Relaxed structures from a DFT study of these cases:
- a Si dangling bond (backed by two O and one Si) with added F near the interface of SiO2 on Si0.75Ge0.25(110) strained to Si
- a Si dangling bond (backed by two O and one Si) near the interface of SiO2 on Si0.75Ge0.25(110) strained to Si

They can include metastable forms and reference structures, such as a clean host or a free molecule. Learned potentials proposed many of the starting structures, and made any amorphous part.

A periodic cell (FGe24H5O73Si128), relaxed in r2SCAN:
231
Lattice="10.8886 0 0 0 11.5491 0 -0.1192 0.8476 31.2664" pbc="T T T"
Si 1.497 0.322 0.624
Si 7.939 2.158 0.638
Si 1.514 4.097 0.551
Si 7.973 6.077 0.635
Si 2.869 6.037 0.683
Si 1.469 7.899 0.658
Si 2.731 9.881 0.708
Si 2.904 2.202 0.776
Si 6.69 4.133 0.84
Si 6.718 8.034 0.845
Si 8.081 9.933 0.811
Si 6.638 0.213 0.857
Si 0.011 0.302 2.511
Si 9.501 2.201 2.459
Si 0.025 4.119 2.461
Si 9.501 6.023 2.469
Ge 0.022 7.949 2.576
Si 9.546 9.923 2.625
Si 4.035 6.046 2.717
Si 3.994 9.904 2.697
Si 5.353 0.247 2.786
Si 4.051 2.18 2.791
Ge 5.409 4.121 2.813
Ge 5.401 7.993 2.797
Si 1.244 0.269 4.547
Si 8.166 2.192 4.469
Si 1.291 4.158 4.494
Si 8.206 6.042 4.498
Si 6.79 0.288 4.621
Ge 2.619 2.198 4.65
Si 2.674 6.045 4.608
Si 1.305 7.942 4.615
Ge 2.65 9.9 4.639
Ge 8.19 9.902 4.605
Si 6.862 4.127 4.662
Si 6.83 7.944 4.674
Si 10.856 0.244 6.513
Ge 9.472 2.168 6.484
Ge -0.015 4.149 6.499
Si 4.086 6.041 6.509
Si 9.502 6.086 6.47
Si 5.463 0.256 6.564
Ge 4.081 2.206 6.595
Si 5.475 4.142 6.56
Si -0.021 7.978 6.555
Si 5.439 7.97 6.574
Si 4.087 9.897 6.566
Si 9.517 9.888 6.583
Ge 8.129 6.06 8.428
Ge 1.35 0.266 8.475
Si 6.796 0.264 8.495
Si 2.707 2.219 8.536
Si 8.131 2.188 8.472
Si 1.34 4.105 8.485
Si 6.78 4.101 8.498
Ge 2.723 6.048 8.479
Si 1.343 7.994 8.483
Si 6.754 8.004 8.528
Si 2.743 9.873 8.505
Si 8.151 9.896 8.501
Si 9.494 2.186 10.399
Si -0.006 4.085 10.415
Si 4.082 6.083 10.435
Ge 9.549 6.061 10.405
Si 0.023 8.018 10.438
Si 9.519 9.898 10.417
Si -0.028 11.818 10.443
Si 4.018 2.2 10.471
Ge 5.424 4.123 10.465
Si 5.435 7.985 10.483
Si 4.042 9.862 10.474
Ge 5.412 11.814 10.452
Si 8.14 2.191 12.33
Si 2.686 2.187 12.401
Si 1.325 4.101 12.358
Si 6.789 4.093 12.42
Ge 2.684 6.063 12.36
Ge 8.142 6.052 12.392
Si 1.316 8.018 12.414
Si 6.75 7.991 12.441
Si 2.715 9.899 12.425
Ge 8.168 9.898 12.389
Si 1.351 11.805 12.365
Si 6.782 11.833 12.41
Si 4.063 2.172 14.311
Ge 9.528 2.217 14.263
Si 5.433 4.072 14.341
Si 0.016 4.152 14.304
Ge 4.106 6.065 14.341
Si 9.536 6.062 14.317
Si 5.427 11.826 14.335
Si -0.02 7.979 14.362
Si 5.434 8.031 14.402
Si 4.04 9.919 14.398
Si 9.494 9.865 14.376
Ge 0.024 11.78 14.355
Si 1.461 4.099 16.166
Ge 8.087 6.052 16.209
Si 2.783 2.168 16.268
Ge 8.213 2.195 16.284
Si 6.746 4.09 16.279
Si 2.736 6.033 16.278
Si 8.087 9.908 16.259
Si 1.362 11.848 16.344
Si 6.768 11.83 16.266
Ge 1.315 7.973 16.373
Si 6.701 8.017 16.397
Si 2.722 9.922 16.389
Si 0.197 4.191 18.087
Si 9.519 5.931 18.072
Si 4.115 2.179 18.22
Si 9.673 2.324 18.2
Si 4.042 5.991 18.218
Si 10.653 7.977 18.247
Si 9.41 9.982 18.171
Si 5.465 11.805 18.225
Si 5.446 4.106 18.25
Si -0.022 11.811 18.272
Si 5.304 7.942 18.38
Si 4.025 9.977 18.387
H 3.191 2.164 19.395
O 8.635 2.746 19.412
O 8.599 5.495 19.373
O 1.056 4.332 19.506
O 8.508 10.134 19.542
O 6.386 4.096 19.613
O 3.104 5.996 19.573
O 0.867 11.572 19.639
O 6.423 11.755 19.566
O 6.119 7.666 19.806
O 3.161 10.295 19.769
Si 7.964 4.122 19.961
Si 1.919 5.338 20.444
Si 0.336 7.934 20.496
Si 7.424 10.871 20.477
Si 1.804 10.653 20.591
O 1.006 6.551 21.011
O 1.137 9.237 20.999
F 9.796 8.024 21.195
Si 6.133 8.185 21.336
O 6.654 9.717 21.31
O 8.261 4.13 21.522
O 8.096 11.893 21.532
O 2.517 4.526 21.692
O 4.648 8.206 22.005
O 1.984 11.461 21.966
O 7.011 7.212 22.307
O 3.109 2.108 22.599
O 4.97 3.984 22.597
Si 3.373 3.696 22.756
Si 7.711 0.826 23.028
O 6.62 2.01 23.025
Si 8.737 4.59 22.976
O 9.208 6.142 23.056
Si 2.107 0.978 23.174
O 9.983 3.698 23.457
Si 8.132 7.279 23.493
Si 6.098 3.409 23.626
Si 4.461 8.329 23.611
O 0.726 1.674 23.655
O 8.434 8.873 23.681
O 9.046 1.259 23.802
O 7.021 11.159 23.802
O 7.387 4.361 23.864
O 3.216 9.272 23.979
Si 10.227 2.276 24.195
O 4.132 6.856 24.224
O 2.945 4.061 24.285
O 5.83 8.918 24.259
Si 7.238 9.706 24.43
O 2.714 11.773 24.477
H 0.374 9.22 24.811
O 0.799 10.079 24.825
Si 2.399 10.259 24.973
O 5.346 3.262 25.064
O 7.835 6.857 25.057
Si 3.902 3.8 25.576
O 10.145 2.532 25.8
Si 3.625 6.697 25.759
O 2.021 6.963 25.859
O 7.595 9.922 25.993
O 10.304 7.162 26.124
O 9.091 4.885 26.339
O 4.015 5.233 26.33
Si 8.824 6.481 26.286
O 3.259 2.686 26.534
O 2.867 10.008 26.51
H 6.683 12.263 26.502
O 4.39 7.844 26.59
Si 0.818 7.037 26.933
Si 9.475 3.441 26.961
Si 6.771 10.895 27.011
O 5.306 10.284 27.204
Si 4.077 9.27 27.291
O 8.136 2.803 27.624
O 8.155 7.04 27.644
O 1.377 1.309 27.802
O 0.889 5.756 27.89
O 1.018 8.305 27.901
Si 2.652 2.281 27.961
O 10.481 3.587 28.226
O 7.479 10.883 28.466
O 9.868 12.033 28.557
O 2.18 3.628 28.736
O 9.687 9.43 28.718
Si 0.799 4.465 28.833
O 3.744 1.484 28.857
O 7.387 4.954 28.93
O 3.855 8.88 28.851
Si 7.46 3.355 28.991
Si 7.438 6.553 28.998
Si 0.541 12.127 28.97
O 5.937 2.84 29.077
O 5.932 7.152 29.087
Si 0.362 9.184 29.068
O 1.116 10.619 29.14
Si 8.938 10.815 29.104
Si 4.81 2.065 29.923
Si 4.772 7.989 29.854
O 8.314 2.91 30.31
O 8.329 6.982 30.297
O 0.662 1.336 30.4
O 0.553 4.875 30.38
O 0.481 8.514 30.533
O 3.793 6.978 30.66
O 8.877 10.906 30.712
O 5.528 0.905 30.79
H 3.559 10.746 30.837
O 4.01 3.054 30.925
O 5.517 9.005 30.867
H 5.594 5.028 30.991

A periodic cell (FGe24H5O73Si128), relaxed in r2SCAN:
231
Lattice="10.8886 0 0 0 11.5491 0 -0.1192 0.8476 31.2664" pbc="T T T"
Si 1.509 4.095 0.548
Si 1.498 0.32 0.624
Si 7.936 2.154 0.642
Si 7.97 6.074 0.634
Si 1.468 7.897 0.648
Si 2.864 6.033 0.687
Si 2.73 9.879 0.706
Si 2.901 2.203 0.778
Si 6.688 4.129 0.841
Si 6.715 8.031 0.843
Si 8.078 9.931 0.809
Si 6.634 0.209 0.858
Si 0.009 0.298 2.51
Si 9.5 2.197 2.462
Si 0.022 4.116 2.459
Si 9.499 6.021 2.467
Ge 0.02 7.947 2.569
Si 9.544 9.92 2.624
Si 4.032 6.044 2.718
Si 3.992 9.901 2.696
Si 5.35 0.244 2.788
Si 4.049 2.178 2.792
Ge 5.407 4.119 2.814
Ge 5.399 7.991 2.795
Si 1.243 0.266 4.546
Si 8.165 2.189 4.47
Si 1.289 4.155 4.493
Si 8.205 6.04 4.496
Si 6.789 0.285 4.621
Si 2.671 6.042 4.608
Si 1.302 7.939 4.611
Ge 2.648 9.897 4.638
Ge 8.189 9.899 4.605
Ge 2.617 2.195 4.65
Si 6.861 4.125 4.662
Si 6.828 7.942 4.673
Si 10.855 0.241 6.513
Ge 9.471 2.165 6.484
Ge -0.016 4.146 6.498
Si 4.085 6.038 6.509
Si 9.501 6.083 6.469
Si 5.462 0.253 6.564
Ge 4.08 2.204 6.595
Si 5.474 4.14 6.559
Si -0.022 7.975 6.553
Si 5.438 7.967 6.573
Si 4.085 9.894 6.566
Si 9.516 9.885 6.583
Ge 8.129 6.058 8.427
Ge 1.35 0.263 8.475
Si 6.795 0.261 8.494
Si 2.707 2.216 8.536
Si 8.13 2.185 8.472
Si 1.339 4.103 8.484
Si 6.779 4.098 8.497
Ge 2.722 6.045 8.478
Si 1.342 7.991 8.48
Si 6.753 8.001 8.527
Si 2.743 9.87 8.505
Si 8.15 9.894 8.5
Si 9.494 2.183 10.399
Si -0.007 4.082 10.414
Si 4.082 6.08 10.435
Ge 9.549 6.058 10.403
Si 0.023 8.015 10.437
Si 9.519 9.896 10.416
Si -0.028 11.816 10.442
Si 4.018 2.198 10.47
Ge 5.423 4.12 10.464
Si 5.435 7.982 10.482
Si 4.041 9.859 10.474
Ge 5.412 11.811 10.451
Si 8.14 2.188 12.33
Si 2.686 2.184 12.401
Si 1.325 4.098 12.357
Si 6.789 4.091 12.419
Ge 8.142 6.05 12.391
Ge 2.684 6.06 12.359
Si 1.316 8.016 12.413
Si 6.751 7.988 12.439
Si 2.715 9.897 12.425
Ge 8.168 9.895 12.388
Si 1.351 11.802 12.364
Si 6.782 11.831 12.409
Si 4.064 2.169 14.311
Ge 9.528 2.214 14.263
Si 0.016 4.149 14.304
Si 5.434 4.07 14.34
Ge 4.106 6.063 14.34
Si 9.537 6.06 14.316
Si 5.427 11.823 14.334
Si -0.02 7.977 14.361
Si 5.434 8.029 14.401
Si 4.04 9.917 14.398
Si 9.494 9.863 14.375
Ge 0.025 11.778 14.355
Si 1.462 4.096 16.164
Ge 8.087 6.05 16.208
Si 2.785 2.166 16.268
Ge 8.212 2.192 16.284
Si 6.747 4.088 16.279
Si 2.738 6.03 16.277
Si 8.086 9.906 16.257
Si 1.363 11.845 16.344
Si 6.765 11.827 16.268
Ge 1.319 7.97 16.37
Si 6.701 8.015 16.395
Si 2.724 9.921 16.392
Si 0.198 4.188 18.085
Si 9.521 5.929 18.07
Si 4.116 2.178 18.222
Si 9.673 2.322 18.199
Si 4.044 5.989 18.217
Si 10.655 7.976 18.242
Si 9.411 9.98 18.168
Si 5.464 11.802 18.229
Si 5.449 4.104 18.25
Si -0.022 11.81 18.27
Si 5.307 7.94 18.38
Si 4.023 9.973 18.394
H 3.191 2.164 19.396
O 8.637 2.745 19.412
O 8.602 5.494 19.371
O 1.057 4.328 19.504
O 8.513 10.13 19.541
O 6.389 4.095 19.612
O 3.105 5.993 19.572
O 0.863 11.567 19.641
O 6.428 11.754 19.566
O 6.129 7.662 19.802
O 3.153 10.284 19.776
Si 7.967 4.121 19.96
Si 1.921 5.334 20.442
Si 0.333 7.927 20.49
Si 7.428 10.867 20.475
Si 1.795 10.648 20.594
O 1.008 6.549 21.008
O 1.12 9.235 21.014
F 9.792 8.013 21.191
Si 6.143 8.18 21.332
O 6.657 9.714 21.307
O 8.267 4.131 21.52
O 8.105 11.885 21.531
O 2.519 4.521 21.689
O 4.659 8.196 22
O 1.959 11.448 21.978
O 7.025 7.21 22.302
O 3.106 2.101 22.589
O 4.972 3.972 22.59
Si 3.376 3.689 22.752
Si 7.717 0.819 23.027
O 6.63 2.005 23.021
Si 8.74 4.588 22.977
O 9.215 6.138 23.061
Si 2.108 0.976 23.178
O 9.982 3.689 23.455
Si 8.139 7.276 23.495
Si 6.101 3.403 23.622
Si 4.472 8.322 23.607
O 0.728 1.666 23.667
O 8.445 8.873 23.678
O 9.056 1.243 23.801
O 7.025 11.152 23.798
O 7.387 4.358 23.859
O 3.234 9.28 23.962
Si 10.226 2.272 24.2
O 4.135 6.853 24.22
H 0.414 9.564 24.162
O 2.949 4.05 24.28
O 5.841 8.909 24.256
Si 7.246 9.701 24.432
O 2.716 11.761 24.473
O 0.829 9.919 24.95
Si 2.415 10.243 24.978
O 5.349 3.25 25.058
O 7.826 6.856 25.053
Si 3.908 3.794 25.573
O 10.138 2.528 25.803
Si 3.621 6.69 25.754
O 2.021 6.941 25.845
O 7.601 9.922 25.993
O 10.289 7.134 26.123
O 9.055 4.87 26.331
O 4.027 5.228 26.321
Si 8.811 6.471 26.285
O 3.264 2.682 26.532
O 2.886 10.028 26.514
H 6.669 12.253 26.501
O 4.38 7.841 26.586
Si 0.811 7.05 26.91
Si 9.467 3.44 26.962
Si 6.775 10.888 27.015
O 5.32 10.259 27.223
Si 4.077 9.263 27.297
O 8.137 2.788 27.633
O 8.139 7.034 27.64
O 1.374 1.317 27.8
O 0.892 5.78 27.893
O 1.022 8.319 27.877
Si 2.65 2.288 27.96
O 10.48 3.604 28.218
O 7.485 10.889 28.468
O 9.871 12.036 28.56
O 2.179 3.64 28.725
O 9.691 9.431 28.719
Si 0.799 4.483 28.824
O 3.737 1.489 28.86
O 7.39 4.946 28.936
O 3.846 8.868 28.855
Si 7.461 3.347 28.997
Si 7.431 6.546 28.998
Si 0.544 12.129 28.969
O 5.936 2.836 29.081
O 5.923 7.138 29.089
Si 0.369 9.186 29.052
O 1.121 10.622 29.134
Si 8.944 10.816 29.105
Si 4.805 2.065 29.926
Si 4.768 7.98 29.856
O 8.314 2.902 30.316
O 8.323 6.981 30.296
O 0.666 1.337 30.4
O 0.554 4.877 30.376
O 0.495 8.51 30.516
O 3.792 6.969 30.667
O 8.879 10.906 30.714
O 5.519 0.904 30.794
H 3.561 10.745 30.837
O 4.007 3.056 30.926
O 5.515 8.999 30.865
H 5.593 5.023 30.992

A periodic cell (FGe24H5O73Si128), relaxed in HSE06:
231
Lattice="10.8886 0 0 0 11.5491 0 -0.1192 0.8476 31.2664" pbc="T T T"
Si 1.513 4.093 0.563
Si 7.969 6.078 0.647
Si 1.502 0.319 0.65
Si 7.938 2.164 0.662
Si 2.866 6.037 0.692
Si 1.47 7.899 0.673
Si 2.732 9.879 0.735
Si 2.905 2.202 0.797
Si 8.068 9.937 0.821
Si 6.632 0.221 0.876
Si 6.688 4.135 0.86
Si 6.711 8.033 0.858
Si 0.006 0.303 2.525
Si 9.501 2.203 2.477
Si 0.021 4.121 2.469
Si 9.497 6.023 2.479
Ge 0.017 7.949 2.588
Si 9.543 9.925 2.629
Si 4.03 6.046 2.726
Si 3.994 9.905 2.718
Si 5.35 0.248 2.804
Si 4.053 2.181 2.807
Ge 5.408 4.124 2.833
Ge 5.396 7.993 2.811
Si 8.165 2.193 4.479
Si 1.288 4.162 4.499
Si 8.207 6.043 4.505
Si 1.239 0.269 4.556
Si 6.79 0.29 4.632
Si 2.671 6.046 4.615
Si 1.303 7.942 4.625
Ge 8.189 9.903 4.611
Ge 2.614 2.199 4.659
Si 6.865 4.13 4.677
Si 6.831 7.943 4.685
Ge 2.647 9.902 4.655
Si 10.854 0.242 6.52
Ge 9.471 2.168 6.49
Ge -0.016 4.151 6.504
Si 4.087 6.042 6.511
Si 9.502 6.089 6.473
Si 5.464 0.256 6.572
Ge 4.082 2.208 6.6
Si 5.476 4.145 6.566
Si -0.022 7.98 6.561
Si 5.439 7.97 6.58
Si 4.09 9.898 6.576
Si 9.517 9.888 6.588
Ge 8.128 6.063 8.428
Ge 1.352 0.266 8.478
Si 6.798 0.265 8.497
Si 2.707 2.221 8.539
Si 8.13 2.189 8.476
Si 1.341 4.106 8.487
Si 6.78 4.101 8.5
Ge 2.723 6.05 8.478
Si 1.344 7.997 8.483
Si 6.753 8.007 8.531
Si 2.746 9.872 8.509
Si 8.15 9.897 8.502
Si 9.495 2.186 10.397
Si -0.005 4.083 10.413
Si 4.084 6.087 10.433
Ge 9.553 6.063 10.401
Si 0.026 8.022 10.435
Si 9.52 9.9 10.413
Si -0.029 11.819 10.441
Si 4.017 2.201 10.47
Ge 5.422 4.124 10.464
Si 5.436 7.987 10.484
Si 4.042 9.86 10.475
Ge 5.411 11.814 10.451
Si 8.141 2.192 12.323
Si 2.684 2.186 12.395
Si 1.327 4.101 12.351
Si 6.791 4.093 12.414
Ge 2.683 6.066 12.354
Ge 8.143 6.054 12.386
Si 1.316 8.023 12.408
Si 6.751 7.992 12.439
Si 2.717 9.9 12.421
Ge 8.169 9.899 12.385
Si 1.353 11.803 12.357
Si 6.784 11.836 12.406
Si 4.065 2.171 14.297
Ge 9.534 2.218 14.251
Si 5.432 4.071 14.327
Si 0.021 4.155 14.295
Ge 4.109 6.068 14.333
Si 9.543 6.065 14.306
Ge 0.027 11.779 14.345
Si 5.428 11.827 14.325
Si -0.017 7.981 14.353
Si 5.436 8.036 14.398
Si 4.042 9.921 14.389
Si 9.495 9.863 14.37
Si 1.469 4.099 16.151
Ge 8.086 6.056 16.192
Si 8.086 9.909 16.249
Si 2.789 2.169 16.252
Ge 8.216 2.196 16.27
Si 6.752 4.09 16.256
Si 2.739 6.034 16.27
Si 1.369 11.849 16.329
Si 6.77 11.83 16.252
Ge 1.316 7.974 16.363
Si 6.7 8.021 16.392
Si 2.723 9.924 16.375
Si 0.204 4.194 18.069
Si 9.523 5.929 18.052
Si 4.126 2.18 18.196
Si 9.683 2.327 18.18
Si 5.458 4.102 18.222
Si 4.051 5.983 18.204
Si 10.647 7.98 18.231
Si 9.411 9.99 18.158
Si 5.468 11.803 18.207
Si -0.015 11.815 18.251
Si 5.298 7.944 18.374
Si 4.023 9.982 18.371
O 8.607 5.487 19.349
H 3.205 2.171 19.37
O 8.657 2.746 19.399
O 1.058 4.336 19.486
O 8.518 10.156 19.529
O 6.419 11.745 19.548
O 6.402 4.084 19.577
O 3.125 5.964 19.562
O 0.869 11.578 19.617
O 3.164 10.318 19.749
O 6.102 7.671 19.803
Si 7.975 4.116 19.937
Si 1.926 5.331 20.427
Si 0.35 7.936 20.473
Si 7.424 10.874 20.463
Si 1.804 10.663 20.569
O 1.029 6.559 20.978
O 1.153 9.238 20.959
F 9.824 8.024 21.191
Si 6.135 8.188 21.332
O 6.664 9.713 21.29
O 8.259 4.131 21.498
O 8.079 11.898 21.524
O 2.501 4.523 21.686
O 4.657 8.215 22.01
O 1.958 11.46 21.952
O 7.011 7.218 22.304
O 3.065 2.105 22.584
O 4.945 3.957 22.584
Si 3.349 3.684 22.748
Si 7.695 0.816 23.022
O 6.604 1.996 23.029
Si 8.716 4.582 22.959
O 9.191 6.13 23.049
Si 2.073 0.971 23.164
O 9.949 3.682 23.453
Si 8.127 7.27 23.495
Si 6.076 3.398 23.613
Si 4.467 8.332 23.614
O 0.694 1.662 23.651
O 8.435 8.862 23.684
O 9.024 1.244 23.805
O 7.357 4.36 23.831
O 7.009 11.141 23.784
O 3.237 9.291 23.977
Si 10.199 2.266 24.194
O 4.11 6.868 24.223
O 2.933 4.049 24.277
O 5.841 8.899 24.265
Si 7.241 9.698 24.426
O 2.691 11.775 24.464
H 0.406 9.188 24.805
O 0.814 10.053 24.83
Si 2.409 10.261 24.971
O 5.333 3.259 25.054
O 7.844 6.85 25.059
Si 3.892 3.797 25.566
O 10.118 2.53 25.798
Si 3.612 6.698 25.758
O 2.011 6.959 25.874
O 7.604 9.933 25.98
O 10.3 7.144 26.149
O 9.073 4.878 26.348
O 4.007 5.232 26.311
Si 8.818 6.473 26.297
O 3.254 2.69 26.534
O 2.891 10.017 26.503
H 6.669 12.262 26.492
O 4.38 7.837 26.592
Si 9.471 3.441 26.968
Si 0.814 7.038 26.954
Si 6.78 10.896 27.003
O 5.327 10.265 27.208
Si 4.089 9.266 27.29
O 8.144 2.805 27.656
O 8.143 7.031 27.651
O 1.393 1.309 27.83
O 0.897 5.774 27.926
O 1.01 8.315 27.908
Si 2.662 2.289 27.967
O 10.495 3.599 28.213
O 7.5 10.897 28.448
O 9.886 12.034 28.584
O 2.186 3.636 28.732
O 9.694 9.438 28.744
Si 0.806 4.468 28.841
O 3.764 1.506 28.857
O 3.869 8.878 28.85
Si 7.471 3.361 29.02
O 7.392 4.956 28.955
Si 7.435 6.552 29.013
Si 0.557 12.124 28.995
O 5.95 2.849 29.112
O 5.929 7.143 29.103
Si 0.367 9.189 29.083
Si 8.943 10.823 29.113
O 1.126 10.617 29.158
Si 4.813 2.077 29.942
Si 4.772 7.987 29.862
O 8.321 2.923 30.341
O 8.32 6.984 30.312
O 0.678 1.325 30.425
O 0.562 4.856 30.392
O 0.493 8.52 30.545
O 3.786 6.986 30.669
O 8.846 10.913 30.716
O 5.519 0.918 30.815
O 3.999 3.056 30.938
O 5.517 8.995 30.878
H 3.564 10.746 30.868
H 5.591 5.025 31.014
